Relaxed structures: R-3m RbHoSe2(10-14) on R3m RbIO3(11-20)

3 cells of RbHoSe2(10-14) on 4 of RbIO3(11-20), with [20-2-1] along [1-10-1]; the film is strained by +0.9% and −3.4% in the plane and +0.6% along its normal. The learned potential PET-MAD placed the film on the substrate, for up to three pairs of terminations. DFT then relaxed up to 6 Å on each side of the interface, with the rest of the substrate held and the rest of the film rigid, and the same atoms of each slab alone.

The interface (18 Ho, 24 I, 72 O, 42 Rb and 36 Se atoms), relaxed in r2SCAN+rVV10:
192
Lattice="8.9367 0 0 0.0264 12.6478 0 0 0 50.4" pbc="T T F"
O 2.275 1.741 6.966
O 6.744 1.741 6.966
O 2.289 8.065 6.966
O 6.757 8.065 6.966
I 2.327 0.272 8.026
I 6.796 0.272 8.026
I 2.341 6.596 8.026
I 6.809 6.596 8.026
O 4.139 6.238 8.091
O 8.607 6.238 8.091
O 4.152 12.562 8.091
O 8.62 12.562 8.091
Rb 0.035 3.224 8.175
Rb 4.504 3.224 8.175
Rb 0.049 9.547 8.175
Rb 4.517 9.547 8.175
O 2.095 1.084 9.646
O 6.564 1.084 9.646
O 2.108 7.408 9.646
O 6.577 7.408 9.646
O 2.164 4.351 9.816
O 6.632 4.351 9.816
O 2.177 10.675 9.816
O 6.645 10.675 9.816
O 4.12 2.99 11.248
O 8.588 2.99 11.248
I 2.297 3.216 11.249
I 6.765 3.216 11.249
O 4.133 9.314 11.248
O 8.601 9.314 11.248
I 2.31 9.54 11.249
I 6.778 9.54 11.249
Rb 4.451 6.262 11.26
Rb 8.919 6.262 11.26
Rb 4.464 12.586 11.26
Rb 8.933 12.586 11.26
O 2.15 4.411 12.633
O 6.618 4.411 12.633
O 2.163 10.735 12.633
O 6.631 10.735 12.633
O 2.143 1.249 13.032
O 6.612 1.249 13.032
O 2.156 7.573 13.032
O 6.625 7.573 13.032
I 2.29 0.079 14.411
I 6.758 0.079 14.411
Rb 0.007 3.163 14.411
Rb 4.476 3.163 14.411
O 4.106 6.191 14.411
O 8.574 6.191 14.411
I 2.303 6.403 14.411
I 6.772 6.403 14.411
Rb 0.021 9.487 14.411
Rb 4.489 9.487 14.411
O 4.119 12.515 14.411
O 8.587 12.515 14.411
O 2.143 1.249 15.791
O 6.612 1.249 15.791
O 2.156 7.573 15.791
O 6.625 7.573 15.791
O 2.15 4.411 16.189
O 6.618 4.411 16.189
O 2.163 10.735 16.189
O 6.631 10.735 16.189
Rb 0.001 0.001 17.569
Rb 4.469 0.001 17.569
O 4.099 3.029 17.569
O 8.567 3.029 17.569
I 2.297 3.241 17.569
I 6.765 3.241 17.569
Rb 0.014 6.325 17.569
Rb 4.482 6.325 17.569
O 4.112 9.353 17.569
O 8.581 9.353 17.569
I 2.31 9.565 17.569
I 6.778 9.565 17.569
O 2.15 4.411 18.948
O 6.618 4.411 18.948
O 2.163 10.735 18.948
O 6.631 10.735 18.948
O 2.143 1.249 19.346
O 6.612 1.249 19.346
O 2.156 7.573 19.346
O 6.625 7.573 19.346
Rb 4.458 3.133 20.627
I 2.28 0.072 20.728
I 6.795 0.054 20.706
Rb 8.931 3.162 20.67
O 4.097 6.137 20.722
I 6.75 6.407 20.747
Rb 0.037 9.406 20.747
Rb 4.492 9.455 20.726
O 8.626 12.499 20.65
O 8.565 6.238 20.8
I 2.299 6.421 20.754
O 4.112 12.497 20.762
O 6.694 1.198 22.119
O 2.126 1.258 22.104
O 6.603 4.211 22.23
O 6.522 7.514 22.171
O 2.226 7.581 22.151
O 6.829 10.502 22.302
O 1.974 4.351 22.544
O 1.601 10.76 22.715
O 4.145 3.131 23.578
O 4.055 10.088 23.563
Rb 4.64 0.23 23.831
Rb 8.896 0.211 23.838
O 8.607 3.053 23.777
I 2.355 3.159 23.846
I 6.817 3.356 23.806
Rb 4.425 6.237 23.873
Rb 0.138 6.279 23.929
I 6.768 9.739 23.947
O 8.438 9.083 24.188
I 2.373 10.123 24.218
O 6.749 4.793 24.89
O 6.857 11.271 24.893
O 2.281 11.726 25.133
O 2.241 4.308 25.262
Se 4.27 1.61 26.97
Se 4.272 9.885 27.025
Se 4.341 5.905 27.347
Rb 6.987 7.911 27.308
Ho 2.48 12.107 27.401
Ho 2.497 3.787 27.46
Rb 6.909 3.755 27.497
Rb 6.89 12.089 27.473
Se 0.547 1.592 27.589
Se 0.556 5.878 27.725
Se 0.579 9.98 27.725
Ho 2.509 7.898 27.839
Se 2.53 3.696 30.33
Se 2.575 12.124 30.281
Ho 0.649 1.585 30.508
Rb 5.092 1.6 30.456
Se 2.545 7.921 30.52
Rb 5.136 10.022 30.499
Ho 0.603 5.778 30.585
Rb 5.113 5.792 30.61
Ho 0.621 10.057 30.57
Se 7.663 3.68 30.808
Se 7.665 7.919 30.798
Se 7.675 12.15 30.805
Se 0.758 1.584 33.422
Se 0.767 5.8 33.422
Se 0.775 10.016 33.422
Rb 3.304 3.708 33.662
Ho 7.775 3.703 33.659
Rb 3.313 7.923 33.662
Ho 7.784 7.919 33.659
Rb 3.322 12.139 33.662
Ho 7.793 12.135 33.659
Se 5.845 1.612 33.901
Se 5.853 5.828 33.901
Se 5.862 10.044 33.901
Se 7.879 3.692 36.527
Se 7.888 7.908 36.527
Se 7.897 12.124 36.527
Rb 1.48 1.6 36.768
Ho 5.95 1.595 36.765
Rb 1.489 5.815 36.768
Ho 5.959 5.811 36.765
Rb 1.497 10.031 36.768
Ho 5.968 10.027 36.765
Se 4.029 3.72 37.006
Se 4.038 7.936 37.006
Se 4.047 12.152 37.006
Se 6.05 1.602 39.673
Se 6.058 5.818 39.673
Se 6.067 10.034 39.673
Ho 4.168 3.711 39.903
Rb 8.562 3.712 39.944
Ho 4.177 7.927 39.903
Rb 8.571 7.928 39.944
Ho 4.186 12.143 39.903
Rb 8.58 12.144 39.944
Se 2.195 1.606 40.022
Se 2.204 5.822 40.022
Se 2.212 10.038 40.022
Ho 2.17 1.607 42.779
Se 4.143 3.713 42.79
Ho 2.179 5.823 42.779
Se 4.152 7.929 42.79
Ho 2.188 10.039 42.779
Se 4.161 12.145 42.79
Rb 6.706 1.607 43.33
Se 0.404 3.717 43.295
Rb 6.715 5.822 43.33
Se 0.413 7.933 43.295
Rb 6.723 10.038 43.33
Se 0.421 12.149 43.295

The strained slab of R-3m RbHoSe2(10-14) alone (18 Ho, 18 Rb and 36 Se atoms), relaxed in r2SCAN+rVV10:
72
Lattice="8.9367 0 0 0.0264 12.6478 0 0 0 30.24" pbc="T T F"
Rb 6.992 7.858 7.017
Rb 6.999 12.073 7.039
Se 4.328 1.531 7.093
Rb 6.981 3.638 7.058
Se 4.337 5.747 7.09
Se 4.345 9.963 7.088
Se 0.617 1.534 7.605
Ho 2.574 3.641 7.622
Se 0.625 5.751 7.605
Ho 2.583 7.857 7.622
Se 0.633 9.966 7.604
Ho 2.592 12.073 7.622
Se 2.551 3.64 10.345
Se 2.561 7.856 10.345
Se 2.57 12.07 10.345
Rb 5.135 1.535 10.436
Rb 5.146 5.75 10.431
Rb 5.157 9.964 10.43
Ho 0.594 1.533 10.473
Ho 0.602 5.75 10.472
Ho 0.61 9.965 10.472
Se 7.661 3.643 10.694
Se 7.67 7.859 10.694
Se 7.678 12.076 10.694
Se 0.739 1.527 13.343
Se 0.748 5.743 13.343
Se 0.757 9.959 13.343
Ho 7.756 3.646 13.58
Rb 3.286 3.65 13.583
Rb 3.295 7.866 13.583
Ho 7.765 7.862 13.58
Rb 3.303 12.082 13.583
Ho 7.774 12.078 13.58
Se 5.826 1.555 13.822
Se 5.835 5.771 13.822
Se 5.844 9.987 13.822
Se 7.861 3.635 16.448
Se 7.869 7.851 16.448
Se 7.878 12.067 16.448
Rb 1.461 1.542 16.689
Ho 5.932 1.538 16.686
Rb 1.47 5.758 16.689
Ho 5.941 5.754 16.686
Rb 1.479 9.974 16.689
Ho 5.95 9.97 16.686
Se 4.011 3.663 16.927
Se 4.019 7.879 16.927
Se 4.028 12.095 16.927
Se 6.031 1.545 19.594
Se 6.04 5.761 19.594
Se 6.049 9.977 19.594
Ho 4.15 3.654 19.824
Ho 4.159 7.87 19.824
Ho 4.168 12.086 19.824
Se 2.176 1.549 19.943
Rb 8.543 3.655 19.865
Se 2.185 5.765 19.943
Rb 8.552 7.871 19.865
Se 2.194 9.981 19.943
Rb 8.561 12.087 19.865
Ho 2.152 1.55 22.7
Se 4.125 3.656 22.711
Ho 2.16 5.766 22.7
Se 4.133 7.872 22.711
Ho 2.169 9.982 22.7
Se 4.142 12.088 22.711
Se 0.385 3.66 23.216
Se 0.394 7.876 23.216
Se 0.403 12.092 23.216
Rb 6.687 1.549 23.251
Rb 6.696 5.765 23.251
Rb 6.705 9.981 23.251
